Relaxed surfaces of BeAlRh2 (P4/mmm)

Miller indices refer to the conventional cell with roughly a = 2.9 Å, c = 5.7 Å. A slab's termination, or an adsorbate's site, needn't be the most stable one. Unless it was free, the lattice is the bulk crystal's, which may come from another functional.

A (110) slab (7 Al, 7 Be and 14 Rh atoms), relaxed in r2SCAN:
28
Lattice="4.0694 0 0 0 5.7402 0 0 0 26.5483" pbc="T T F"
Al 0 2.87 7.107
Rh 2.035 1.358 7.212
Rh 2.035 4.382 7.212
Be 0 0 7.34
Be 2.035 0 9.174
Rh 0 1.37 9.224
Al 2.035 2.87 9.184
Rh 0 4.37 9.224
Be 0 0 11.227
Rh 2.035 1.356 11.238
Rh 2.035 4.384 11.238
Al 0 2.87 11.253
Be 2.035 0 13.274
Rh 0 1.353 13.274
Al 2.035 2.87 13.274
Rh 0 4.388 13.274
Be 0 0 15.321
Rh 2.035 1.356 15.31
Al 0 2.87 15.295
Rh 2.035 4.384 15.31
Rh 0 1.37 17.324
Rh 0 4.37 17.324
Be 2.035 0 17.374
Al 2.035 2.87 17.364
Be 0 0 19.208
Rh 2.035 1.358 19.336
Rh 2.035 4.382 19.336
Al 0 2.87 19.441

A (102) slab (7 Al, 7 Be and 14 Rh atoms), relaxed in r2SCAN:
28
Lattice="2.8775 0 0 0 8.1283 0 0 0 26.644" pbc="T T F"
Al 0 2.036 7.182
Rh 1.439 8.033 7.215
Rh 1.439 4.121 7.307
Be 0 6.064 7.399
Be 0 4.058 9.213
Al 0 8.125 9.247
Rh 1.439 2.082 9.3
Rh 1.439 6.027 9.256
Rh 1.439 3.99 11.235
Rh 1.439 0.049 11.34
Be 0 2.022 11.262
Al 0 6.086 11.322
Rh 1.439 1.952 13.253
Al 0 4.043 13.322
Be 0 8.107 13.322
Rh 1.439 6.134 13.391
Al 0 2.001 15.321
Rh 1.439 8.038 15.304
Rh 1.439 4.097 15.409
Be 0 6.064 15.382
Rh 1.439 6.004 17.344
Rh 1.439 2.059 17.388
Be 0 4.028 17.431
Al 0 8.089 17.397
Be 0 2.023 19.245
Rh 1.439 3.965 19.337
Rh 1.439 0.053 19.429
Al 0 6.05 19.462

A (101) slab (12 Al, 12 Be and 24 Rh atoms), relaxed in r2SCAN:
48
Lattice="2.8775 0 0 0 12.842 0 0 0 29.7744" pbc="T T F"
Be 0 12.591 7.555
Rh 1.439 10.917 7.939
Rh 1.439 4.587 7.994
Al 0 2.64 8.415
Al 0 8.922 8.434
Rh 1.439 0.679 9.006
Rh 1.439 6.992 9.093
Be 0 11.561 9.719
Be 0 5.102 9.793
Rh 1.439 3.26 10.447
Rh 1.439 9.681 10.441
Al 0 1.273 11.039
Al 0 7.691 11.022
Rh 1.439 12.12 11.623
Rh 1.439 5.694 11.664
Be 0 3.837 12.321
Be 0 10.252 12.298
Rh 1.439 1.98 12.996
Rh 1.439 8.4 12.996
Al 0 6.414 13.611
Al 0 12.826 13.602
Rh 1.439 4.409 14.209
Rh 1.439 10.829 14.207
Be 0 2.556 14.886
Be 0 8.97 14.889
Rh 1.439 0.697 15.567
Rh 1.439 7.117 15.566
Al 0 5.112 16.163
Al 0 11.542 16.173
Rh 1.439 3.126 16.778
Rh 1.439 9.546 16.779
Be 0 1.274 17.476
Be 0 7.689 17.454
Rh 1.439 5.832 18.111
Rh 1.439 12.247 18.152
Al 0 10.253 18.736
Al 0 3.835 18.752
Rh 1.439 1.845 19.333
Rh 1.439 8.266 19.327
Be 0 6.424 19.981
Be 0 12.807 20.056
Rh 1.439 4.534 20.682
Rh 1.439 10.846 20.768
Al 0 2.604 21.341
Al 0 8.886 21.359
Rh 1.439 0.609 21.835
Rh 1.439 6.939 21.781
Be 0 11.777 22.219

A (001) slab (3 Al, 3 Be and 6 Rh atoms), relaxed in r2SCAN with the first 6 atoms held:
12
Lattice="2.8775 0 0 0 2.8775 0 0 0 30.2042" pbc="T T F"
Rh 1.439 1.439 11.554
Be 0 0 12.91
Rh 1.439 1.439 14.266
Al 0 0 15.78
Rh 1.439 1.439 17.294
Be 0 0 18.65
Be 0 0 7.424
Rh 1.439 1.439 8.449
Al 0 0 10.057
Rh 1.439 1.439 19.984
Al 0 0 21.516
Rh 1.439 1.439 22.93

A (103) slab (14 Al, 14 Be and 28 Rh atoms), relaxed in r2SCAN:
56
Lattice="2.8775 0 0 0 20.7336 0 0 0 25.4931" pbc="T T F"
Be 0 0.228 7.432
Rh 1.439 1.998 7.587
Rh 1.439 12.463 7.586
Al 0 4.077 7.958
Al 0 14.433 7.966
Rh 1.439 6.06 8.469
Rh 1.439 16.413 8.465
Be 0 7.945 8.923
Be 0 18.304 8.876
Rh 1.439 20.179 9.007
Rh 1.439 9.838 9.072
Al 0 11.93 9.517
Al 0 1.596 9.577
Rh 1.439 3.649 10.041
Rh 1.439 13.999 10.03
Be 0 5.587 10.343
Be 0 15.949 10.328
Rh 1.439 7.51 10.735
Rh 1.439 17.902 10.722
Al 0 9.568 11.106
Al 0 19.939 11.149
Rh 1.439 1.243 11.619
Rh 1.439 11.608 11.594
Be 0 13.559 11.925
Be 0 3.204 11.954
Rh 1.439 5.117 12.315
Rh 1.439 15.486 12.285
Al 0 7.164 12.747
Al 0 17.53 12.747
Rh 1.439 9.21 13.178
Rh 1.439 19.575 13.208
Be 0 11.123 13.539
Be 0 0.768 13.568
Rh 1.439 2.72 13.899
Rh 1.439 13.084 13.875
Al 0 15.122 14.344
Al 0 4.759 14.388
Rh 1.439 6.818 14.758
Rh 1.439 17.159 14.771
Be 0 8.741 15.15
Be 0 19.112 15.165
Rh 1.439 0.328 15.463
Rh 1.439 10.679 15.452
Al 0 12.732 15.916
Al 0 2.398 15.976
Rh 1.439 4.49 16.421
Rh 1.439 14.882 16.486
Be 0 6.383 16.571
Be 0 16.757 16.617
Rh 1.439 8.267 17.024
Rh 1.439 18.648 17.028
Al 0 10.25 17.535
Al 0 20.628 17.528
Rh 1.439 1.865 17.907
Rh 1.439 12.329 17.906
Be 0 14.099 18.061
